Relaxed crystal structures

ZrTi2C3 (P-3m1), relaxed in r2SCAN+rVV10:
{"group": "P-3m1", "cell": {"a": 3.157, "c": 7.697}, "sites": [["Zr", "1a", 0, 0, 0], ["Ti", "2d", "1/3", "2/3", 0.3407], ["C", "1b", 0, 0, 0.5], ["C", "2d", "1/3", "2/3", 0.8185]]}

Zr2C (R-3m), relaxed in r2SCAN+rVV10:
{"group": "R-3m", "cell": {"a": 3.331, "c": 16.097}, "sites": [["Zr", "6c", 0, 0, 0.2555], ["C", "3a", 0, 0, 0]]}

Zr2C (P-3m1), relaxed in r2SCAN+rVV10:
{"group": "P-3m1", "cell": {"a": 3.307, "c": 11.002}, "sites": [["Zr", "2c", 0, 0, 0.1423], ["Zr", "2d", "1/3", "2/3", 0.6292], ["C", "2d", "1/3", "2/3", 0.2539]]}

Zr3C2 (P-3m1), relaxed in r2SCAN+rVV10:
{"group": "P-3m1", "cell": {"a": 3.34, "c": 8.091}, "sites": [["Zr", "1a", 0, 0, 0], ["Zr", "2d", "1/3", "2/3", 0.3187], ["C", "2d", "1/3", "2/3", 0.8262]]}

Zr3C2 (P-3m1), no spin, relaxed in r2SCAN+rVV10:
{"group": "P-3m1", "cell": {"a": 3.342, "c": 8.07}, "sites": [["Zr", "1a", 0, 0, 0], ["Zr", "2d", "1/3", "2/3", 0.3193], ["C", "2d", "1/3", "2/3", 0.8258]]}

Zr3C2 (R-3m), relaxed in r2SCAN+rVV10:
{"group": "R-3m", "cell": {"a": 3.32, "c": 24.855}, "sites": [["Zr", "3a", 0, 0, 0], ["Zr", "6c", 0, 0, 0.4371], ["C", "6c", 0, 0, 0.2764]]}

Zr2TiC2 (P-3m1), relaxed in r2SCAN+rVV10:
{"group": "P-3m1", "cell": {"a": 3.252, "c": 7.822}, "sites": [["Ti", "1a", 0, 0, 0], ["Zr", "2d", "1/3", "2/3", 0.3125], ["C", "2d", "1/3", "2/3", 0.842]]}

Zr3C (P-3m1), relaxed in r2SCAN+rVV10:
{"group": "P-3m1", "cell": {"a": 3.297, "c": 8.018}, "sites": [["C", "1a", 0, 0, 0], ["Zr", "2d", "1/3", "2/3", 0.1601], ["Zr", "1b", 0, 0, 0.5]]}

Zr2C (P-3m1), relaxed in r2SCAN+rVV10:
{"group": "P-3m1", "cell": {"a": 3.316, "c": 5.437}, "sites": [["C", "1a", 0, 0, 0], ["Zr", "2d", "1/3", "2/3", 0.2337]]}
